Relaxed structures: P6322 Ni3N(11-21) on P41212 TeO2(100)

2 cells of Ni3N(11-21) on 2 of TeO2(100), with [1-100] along [001]; the film is strained by −0.6% and −4.0% in the plane and +2.5% along its normal. The learned potential PET-MAD placed the film on the substrate, for up to three pairs of terminations. DFT then relaxed up to 6 Å on each side of the interface, with the rest of the substrate held and the rest of the film rigid, and the same atoms of each slab alone.

The interface (24 N, 72 Ni, 64 O and 32 Te atoms), relaxed in r2SCAN+rVV10:
192
Lattice="0 7.6001 0 -9.5518 0 0 0 0 44.8" pbc="T T F"
Te -4.876 7.51 6.607
Te -0.1 7.51 6.607
O -6.37 6.397 6.782
O -1.594 6.397 6.782
O -5.492 1.507 7.344
O -0.716 1.507 7.344
O -7.9 4.142 7.578
O -3.124 4.142 7.578
O -8.668 6.99 8.166
O -3.892 6.99 8.166
Te -7.31 5.553 8.563
Te -2.534 5.553 8.563
Te -7.075 2.028 8.816
Te -2.299 2.028 8.816
O -5.928 3.411 9.4
O -1.153 3.411 9.4
O -6.433 0.584 9.906
O -1.657 0.584 9.906
O -8.828 5.252 9.998
O -4.053 5.252 9.998
O -8.31 2.409 10.461
O -3.534 2.409 10.461
Te -9.435 3.823 11.066
Te -4.66 3.823 11.066
Te -4.909 0.014 11.227
Te -0.133 0.014 11.227
O -6.035 6.19 11.776
O -1.259 6.19 11.776
O -7.82 4.289 12.327
O -3.044 4.289 12.327
O -5.432 1.411 12.404
O -0.656 1.411 12.404
O -8.396 7.111 12.903
O -3.62 7.111 12.903
Te -7.273 5.7 13.45
Te -2.497 5.7 13.45
Te -7.055 1.9 13.668
Te -2.279 1.9 13.668
O -5.931 3.311 14.216
O -1.155 3.311 14.216
O -8.895 5.211 14.715
O -4.119 5.211 14.715
O -6.507 0.489 14.792
O -1.731 0.489 14.792
O -8.319 2.389 15.291
O -3.543 2.389 15.291
Te -9.443 3.8 15.838
Te -4.667 3.8 15.838
Te -4.885 0 16.056
Te -0.109 0 16.056
O -6.008 6.189 16.604
O -1.233 6.189 16.604
O -7.82 4.289 17.103
O -3.044 4.289 17.103
O -5.432 1.411 17.18
O -0.656 1.411 17.18
O -8.396 7.111 17.679
O -3.62 7.111 17.679
Te -7.273 5.7 18.226
Te -2.497 5.7 18.226
Te -7.055 1.9 18.444
Te -2.279 1.9 18.444
O -5.931 3.311 18.992
O -1.155 3.311 18.992
O -8.895 5.211 19.491
O -4.119 5.211 19.491
O -6.507 0.489 19.568
O -1.731 0.489 19.568
O -8.353 2.338 20.043
O -3.526 2.421 20.117
Te -9.435 3.781 20.614
Te -4.689 3.819 20.619
Te -0.044 0.077 20.793
Te -4.946 0.035 20.95
O -1.248 6.204 21.288
O -5.963 6.109 21.389
O -7.786 4.201 21.798
O -0.637 1.381 21.964
O -3.148 4.415 22.039
O -5.579 1.302 22.185
O -8.4 7.033 22.352
O -3.603 7.164 22.569
Te -2.293 5.866 22.893
Te -7.345 5.597 22.973
Te -2.39 1.932 23.33
O -1.111 3.374 23.61
Te -7.067 1.696 23.762
O -6.276 3.378 23.916
O -8.931 5.192 24.147
O -1.725 0.705 24.551
O -3.602 2.753 24.692
Te -4.588 4.423 24.985
O -6.187 0.846 25.221
O -8.545 2.284 25.189
Te -0.171 3.871 25.3
O -2.995 5.587 25.622
Ni -1.481 0.514 26.459
Ni -1.444 5.529 26.839
Ni -6.242 7.074 26.798
Ni -6.101 1.863 26.867
Ni -6.097 4.525 26.948
N -7.445 5.758 27.029
Ni -8.644 1.938 27.142
N -2.688 1.763 27.159
Ni -1.421 3.046 27.164
Ni -8.805 6.951 27.205
Ni -3.949 3.126 27.269
Ni -3.874 5.764 27.296
Ni -4.014 0.612 27.38
Ni -8.731 4.478 27.393
N -0.953 7.04 27.855
N -5.626 3.102 28.059
Ni -7.264 0.644 28.863
Ni -7.263 3.209 28.914
Ni -2.484 4.436 28.946
Ni -7.245 5.718 28.905
Ni -2.467 6.98 28.939
Ni -2.532 1.837 29.014
N -8.582 1.925 28.967
N -3.824 5.718 29.105
Ni -0.328 0.651 29.161
Ni -5.111 7.004 29.229
Ni -5.061 1.873 29.312
Ni -0.278 3.226 29.314
Ni -5.095 4.418 29.329
Ni -0.303 5.731 29.253
N -6.739 6.994 30.124
N -1.939 3.169 30.152
Ni -8.371 1.924 30.929
Ni -8.335 4.466 30.944
Ni -3.587 0.632 30.96
Ni -3.585 3.216 31.013
Ni -3.608 5.705 30.976
Ni -8.383 7.046 30.971
N -0.101 5.742 31.105
N -4.879 1.927 31.163
Ni -6.192 0.658 31.348
Ni -1.337 1.887 31.332
Ni -6.17 3.225 31.308
Ni -6.147 5.72 31.334
Ni -1.396 7.03 31.273
Ni -1.392 4.464 31.354
N -7.806 3.172 32.179
N -3.03 6.973 32.179
Ni -9.423 0.646 32.997
Ni -4.697 1.893 33.019
Ni -4.647 4.446 32.997
Ni -9.473 5.693 33.019
Ni -9.438 3.22 33.053
Ni -4.662 7.02 33.053
N -1.18 1.924 33.195
N -5.956 5.724 33.195
Ni -2.473 3.224 33.337
Ni -7.249 7.024 33.337
Ni -2.488 0.649 33.403
Ni -7.214 1.899 33.38
Ni -7.264 4.449 33.403
Ni -2.438 5.699 33.38
N -4.105 3.161 34.222
N -8.881 6.961 34.222
Ni -5.728 0.65 35.023
Ni -0.953 4.45 35.023
Ni -1.008 1.907 35.05
Ni -5.743 3.237 35.099
Ni -5.784 5.707 35.05
Ni -0.967 7.037 35.099
N -7.027 1.935 35.255
N -2.251 5.736 35.255
Ni -8.316 0.637 35.426
Ni -3.504 1.912 35.448
Ni -8.316 3.24 35.392
Ni -3.541 4.437 35.426
Ni -8.28 5.712 35.448
Ni -3.54 7.04 35.392
N -0.421 3.176 36.319
N -5.197 6.976 36.319
Ni -6.896 1.914 37.146
Ni -2.12 5.714 37.146
Ni -2.03 0.662 37.219
Ni -2.051 3.223 37.156
Ni -6.806 4.462 37.219
Ni -6.827 7.022 37.156
Ni -9.332 1.827 37.292
Ni -4.556 5.627 37.292
Ni -4.631 0.719 37.378
N -3.33 1.969 37.366
Ni -9.407 4.519 37.378
N -8.106 5.769 37.366
Ni -4.645 3.229 37.484
Ni -9.421 7.029 37.484
N -6.23 3.129 38.206
N -1.454 6.929 38.206

The strained slab of P6322 Ni3N(11-21) alone (24 N and 72 Ni atoms), relaxed in r2SCAN+rVV10:
96
Lattice="0 7.6001 0 -9.5518 0 0 0 0 25.6" pbc="T T F"
N -2.743 1.947 7.141
N -7.519 5.747 7.141
Ni -1.422 0.719 7.161
Ni -1.439 3.182 7.243
Ni -6.198 4.52 7.161
Ni -6.215 6.982 7.243
Ni -6.292 1.755 7.256
Ni -1.516 5.554 7.256
Ni -3.995 3.226 7.392
Ni -8.772 7.026 7.391
Ni -4.019 0.685 7.495
Ni -8.804 1.986 7.514
Ni -8.794 4.485 7.495
Ni -4.028 5.786 7.514
N -5.644 3.132 8.175
N -0.868 6.932 8.175
Ni -7.314 0.635 9.148
Ni -2.544 1.879 9.143
Ni -7.287 3.22 9.138
Ni -2.538 4.435 9.148
Ni -7.32 5.679 9.143
Ni -2.511 7.02 9.138
N -8.6 1.94 9.304
N -3.824 5.74 9.304
Ni -0.331 3.249 9.447
Ni -5.107 7.049 9.448
Ni -0.331 0.638 9.487
Ni -5.051 1.916 9.498
Ni -5.106 4.439 9.487
Ni -0.275 5.716 9.498
N -1.975 3.145 10.34
N -6.751 6.945 10.34
Ni -3.584 0.643 11.165
Ni -8.401 1.907 11.182
Ni -3.608 3.218 11.216
Ni -8.36 4.444 11.165
Ni -3.625 5.707 11.183
Ni -8.384 7.018 11.215
N -4.896 1.923 11.364
N -0.12 5.723 11.364
Ni -1.371 1.891 11.548
Ni -6.187 3.216 11.502
Ni -6.147 5.691 11.548
Ni -1.411 7.016 11.502
Ni -6.185 0.633 11.554
Ni -1.409 4.433 11.554
N -7.818 3.168 12.398
N -3.042 6.968 12.398
Ni -9.435 0.641 13.216
Ni -4.708 1.889 13.238
Ni -4.659 4.441 13.216
Ni -9.484 5.689 13.238
Ni -9.45 3.215 13.272
Ni -4.674 7.015 13.272
N -1.192 1.919 13.414
N -5.968 5.719 13.414
Ni -2.5 0.644 13.622
Ni -7.226 1.895 13.599
Ni -2.485 3.219 13.556
Ni -7.276 4.444 13.622
Ni -2.45 5.695 13.599
Ni -7.261 7.019 13.556
N -4.117 3.156 14.441
N -8.893 6.956 14.441
Ni -5.74 0.645 15.242
Ni -0.964 4.445 15.242
Ni -1.02 1.902 15.269
Ni -5.755 3.232 15.318
Ni -5.796 5.702 15.269
Ni -0.979 7.032 15.318
N -7.039 1.931 15.474
N -2.263 5.731 15.474
Ni -8.328 0.632 15.645
Ni -8.328 3.235 15.611
Ni -3.552 4.433 15.645
Ni -3.552 7.035 15.611
Ni -3.516 1.908 15.667
Ni -8.291 5.708 15.667
N -0.433 3.172 16.538
N -5.209 6.972 16.538
Ni -2.042 0.658 17.438
Ni -6.908 1.909 17.365
Ni -2.063 3.218 17.375
Ni -6.818 4.458 17.438
Ni -2.132 5.709 17.365
Ni -6.839 7.018 17.375
Ni -9.344 1.823 17.511
Ni -4.568 5.623 17.511
Ni -4.643 0.715 17.597
N -3.342 1.964 17.585
Ni -9.419 4.515 17.597
N -8.118 5.764 17.585
Ni -4.657 3.224 17.703
Ni -9.433 7.024 17.703
N -6.242 3.124 18.424
N -1.466 6.924 18.424

The interface (24 N, 72 Ni, 64 O and 32 Te atoms), relaxed in r2SCAN+rVV10:
192
Lattice="0 7.6001 0 -9.5518 0 0 0 0 44.8" pbc="T T F"
Te -4.876 7.51 6.753
Te -0.1 7.51 6.753
O -6.37 6.397 6.928
O -1.594 6.397 6.928
O -5.492 1.507 7.49
O -0.716 1.507 7.49
O -7.9 4.142 7.723
O -3.124 4.142 7.723
O -8.668 6.99 8.312
O -3.892 6.99 8.312
Te -7.31 5.553 8.709
Te -2.534 5.553 8.709
Te -7.075 2.028 8.962
Te -2.299 2.028 8.962
O -5.928 3.411 9.546
O -1.153 3.411 9.546
O -6.433 0.584 10.051
O -1.657 0.584 10.051
O -8.828 5.252 10.144
O -4.053 5.252 10.144
O -8.31 2.409 10.607
O -3.534 2.409 10.607
Te -9.435 3.823 11.211
Te -4.66 3.823 11.211
Te -4.909 0.014 11.373
Te -0.133 0.014 11.373
O -6.035 6.19 11.922
O -1.259 6.19 11.922
O -5.432 1.411 12.549
O -0.656 1.411 12.549
O -7.82 4.289 12.472
O -3.044 4.289 12.472
O -8.396 7.111 13.048
O -3.62 7.111 13.048
Te -7.273 5.7 13.596
Te -2.497 5.7 13.596
Te -7.055 1.9 13.814
Te -2.279 1.9 13.814
O -5.931 3.311 14.361
O -1.155 3.311 14.361
O -6.507 0.489 14.937
O -1.731 0.489 14.937
O -8.895 5.211 14.86
O -4.119 5.211 14.86
O -8.319 2.389 15.436
O -3.543 2.389 15.436
Te -9.443 3.8 15.984
Te -4.667 3.8 15.984
Te -4.885 0 16.202
Te -0.109 0 16.202
O -6.008 6.189 16.749
O -1.233 6.189 16.749
O -7.82 4.289 17.248
O -3.044 4.289 17.248
O -5.432 1.411 17.325
O -0.656 1.411 17.325
O -8.396 7.111 17.824
O -3.62 7.111 17.824
Te -7.273 5.7 18.372
Te -2.497 5.7 18.372
Te -7.055 1.9 18.59
Te -2.279 1.9 18.59
O -5.931 3.311 19.137
O -1.155 3.311 19.137
O -8.895 5.211 19.636
O -4.119 5.211 19.636
O -6.507 0.489 19.713
O -1.731 0.489 19.713
O -8.349 2.341 20.228
O -3.547 2.362 20.255
Te -9.396 3.802 20.786
Te -4.621 3.821 20.811
Te -0.083 7.571 20.884
Te -4.869 0.057 21.013
O -1.089 6.131 21.533
O -5.84 6.135 21.565
O -7.641 4.325 21.853
O -0.79 1.342 22.027
O -3.052 4.349 22.004
O -5.577 1.246 22.312
O -8.201 7.296 22.435
O -3.342 7.319 22.414
Te -7.282 5.768 23.027
Te -2.5 5.787 23.151
Te -1.8 1.568 23.674
Te -6.776 1.883 23.831
O -9.089 5.198 23.839
O -5.138 2.907 24.181
O -4.33 5.638 24.151
O -0.152 2.325 24.306
O -1.617 7.57 24.538
O -6.655 0.57 25.114
Te -9.415 4.092 25.318
O -7.591 3.425 25.52
Te -4.643 4.313 25.479
O -2.801 3.912 25.589
N -3.926 1.636 26.863
N -8.795 5.518 26.855
Ni -7.088 0.548 27.096
Ni -7.302 2.985 27.449
Ni -2.439 4.174 27.52
Ni -2.354 6.816 27.644
Ni -2.385 1.617 27.66
Ni -7.232 5.551 27.682
N -5.943 6.787 27.722
N -1.103 2.898 27.794
Ni -4.597 0.376 27.853
Ni -9.382 1.631 27.924
Ni -4.668 2.879 27.881
Ni -4.648 5.479 27.896
Ni -9.449 6.761 27.939
Ni -9.381 4.221 28.067
N -7.657 1.558 28.548
N -2.962 5.514 28.687
Ni -6.102 1.629 29.545
Ni -1.32 0.424 29.619
Ni -1.32 2.966 29.635
Ni -6.141 4.188 29.553
Ni -1.339 5.445 29.626
Ni -6.063 6.755 29.599
N -4.825 2.936 29.776
N -0.031 6.741 29.817
Ni -8.252 0.403 29.91
Ni -8.287 2.892 29.934
Ni -3.526 4.223 29.921
Ni -3.53 1.643 29.952
Ni -8.308 5.433 29.987
Ni -3.548 6.762 29.958
N -1.887 1.685 30.833
N -6.643 5.469 30.802
Ni -5.028 0.389 31.627
Ni -4.996 2.934 31.639
Ni -0.238 4.185 31.641
Ni -0.23 1.62 31.676
Ni -5.006 5.413 31.669
Ni -0.208 6.748 31.668
N -8.483 2.9 31.791
N -3.723 6.708 31.823
Ni -2.428 0.393 32.028
Ni -7.197 1.607 31.962
Ni -2.467 2.956 32.014
Ni -7.191 4.181 32.012
Ni -2.427 5.42 31.977
Ni -7.232 6.737 32.007
N -5.567 1.666 32.861
N -0.791 5.466 32.861
Ni -8.727 0.392 33.675
Ni -3.937 1.617 33.742
Ni -8.673 2.945 33.7
Ni -3.951 4.192 33.675
Ni -8.713 5.417 33.742
Ni -3.897 6.745 33.7
N -2.643 2.913 33.875
N -7.419 6.713 33.875
Ni -1.351 1.611 34.018
Ni -6.127 5.412 34.018
Ni -6.109 0.389 34.085
Ni -6.162 2.935 34.063
Ni -1.333 4.189 34.085
Ni -1.386 6.735 34.063
N -9.272 1.676 34.897
N -4.496 5.476 34.897
Ni -2.868 0.396 35.716
Ni -2.813 2.93 35.729
Ni -7.644 4.196 35.716
Ni -7.589 6.73 35.729
Ni -7.632 1.587 35.787
Ni -2.856 5.387 35.787
N -6.355 2.898 35.945
N -1.579 6.698 35.945
Ni -0.289 0.399 36.104
Ni -5.047 1.61 36.088
Ni -0.31 2.937 36.107
Ni -5.065 4.199 36.104
Ni -0.271 5.41 36.088
Ni -5.086 6.737 36.107
N -3.385 1.683 37.028
N -8.161 5.483 37.028
Ni -6.555 0.356 37.742
Ni -6.553 2.858 37.744
Ni -1.779 4.156 37.742
Ni -1.777 6.658 37.744
Ni -1.749 1.605 37.851
Ni -6.525 5.405 37.851
Ni -8.735 1.636 38.005
Ni -4.034 3.061 37.968
Ni -3.959 5.436 38.005
Ni -8.81 6.861 37.968
Ni -3.965 0.329 38.062
N -0.491 2.886 38.075
Ni -8.741 4.129 38.062
N -5.267 6.686 38.075

The strained slab of P6322 Ni3N(11-21) alone (24 N and 72 Ni atoms), relaxed in r2SCAN+rVV10:
96
Lattice="0 7.6001 0 -9.5518 0 0 0 0 25.6" pbc="T T F"
N -3.977 1.725 7.185
N -8.753 5.525 7.185
Ni -2.404 1.61 7.901
Ni -7.18 5.41 7.901
Ni -7.15 0.326 7.989
N -1.086 2.854 7.988
Ni -2.374 4.126 7.989
N -5.862 6.654 7.988
Ni -4.571 0.362 8.101
Ni -7.076 3.009 8.067
Ni -9.347 4.162 8.101
Ni -2.3 6.808 8.067
Ni -4.634 2.933 8.242
Ni -9.41 6.733 8.242
Ni -9.361 1.619 8.263
Ni -4.585 5.419 8.263
N -7.711 1.672 9.04
N -2.935 5.472 9.04
Ni -1.249 2.935 9.925
Ni -6.025 6.735 9.925
Ni -1.296 0.398 9.951
Ni -6.048 1.593 9.962
Ni -6.072 4.198 9.951
Ni -1.272 5.393 9.962
N -4.778 2.907 10.133
N -0.002 6.707 10.133
Ni -8.26 0.397 10.326
Ni -3.483 1.619 10.265
Ni -8.314 2.942 10.312
Ni -3.484 4.197 10.326
Ni -8.259 5.419 10.265
Ni -3.538 6.742 10.312
N -1.849 1.69 11.147
N -6.625 5.49 11.147
Ni -5.001 0.388 11.985
Ni -0.214 1.621 12.026
Ni -4.968 2.933 12
Ni -0.225 4.188 11.985
Ni -4.99 5.421 12.026
Ni -0.192 6.733 12
N -8.47 2.91 12.171
N -3.694 6.71 12.171
Ni -7.177 1.619 12.322
Ni -2.401 5.42 12.322
Ni -2.399 0.396 12.363
Ni -2.443 2.942 12.355
Ni -7.175 4.196 12.363
Ni -7.219 6.742 12.355
N -5.546 1.665 13.211
N -0.77 5.465 13.211
Ni -8.706 0.392 14.026
Ni -3.93 4.191 14.026
Ni -3.916 1.617 14.093
Ni -8.652 2.945 14.051
Ni -8.692 5.417 14.093
Ni -3.876 6.745 14.051
N -2.622 2.913 14.226
N -7.397 6.713 14.226
Ni -6.088 0.389 14.436
Ni -1.33 1.611 14.368
Ni -6.141 2.934 14.413
Ni -1.312 4.189 14.436
Ni -6.106 5.411 14.368
Ni -1.365 6.735 14.413
N -9.251 1.676 15.248
N -4.475 5.476 15.248
Ni -2.847 0.396 16.067
Ni -7.611 1.587 16.137
Ni -2.792 2.929 16.079
Ni -7.623 4.196 16.067
Ni -2.835 5.387 16.137
Ni -7.568 6.729 16.079
N -6.334 2.898 16.295
N -1.558 6.698 16.295
Ni -5.026 1.61 16.439
Ni -0.25 5.41 16.439
Ni -0.268 0.399 16.455
Ni -0.289 2.937 16.457
Ni -5.043 4.199 16.455
Ni -5.065 6.737 16.457
N -3.364 1.683 17.378
N -8.14 5.483 17.378
Ni -6.533 0.355 18.093
Ni -6.532 2.858 18.094
Ni -1.757 4.156 18.093
Ni -1.756 6.658 18.094
Ni -1.728 1.604 18.201
Ni -6.504 5.405 18.201
Ni -4.013 3.061 18.318
Ni -8.789 6.861 18.318
Ni -3.944 0.329 18.413
Ni -8.714 1.636 18.356
N -0.469 2.886 18.425
Ni -8.72 4.129 18.413
Ni -3.938 5.436 18.356
N -5.245 6.686 18.425
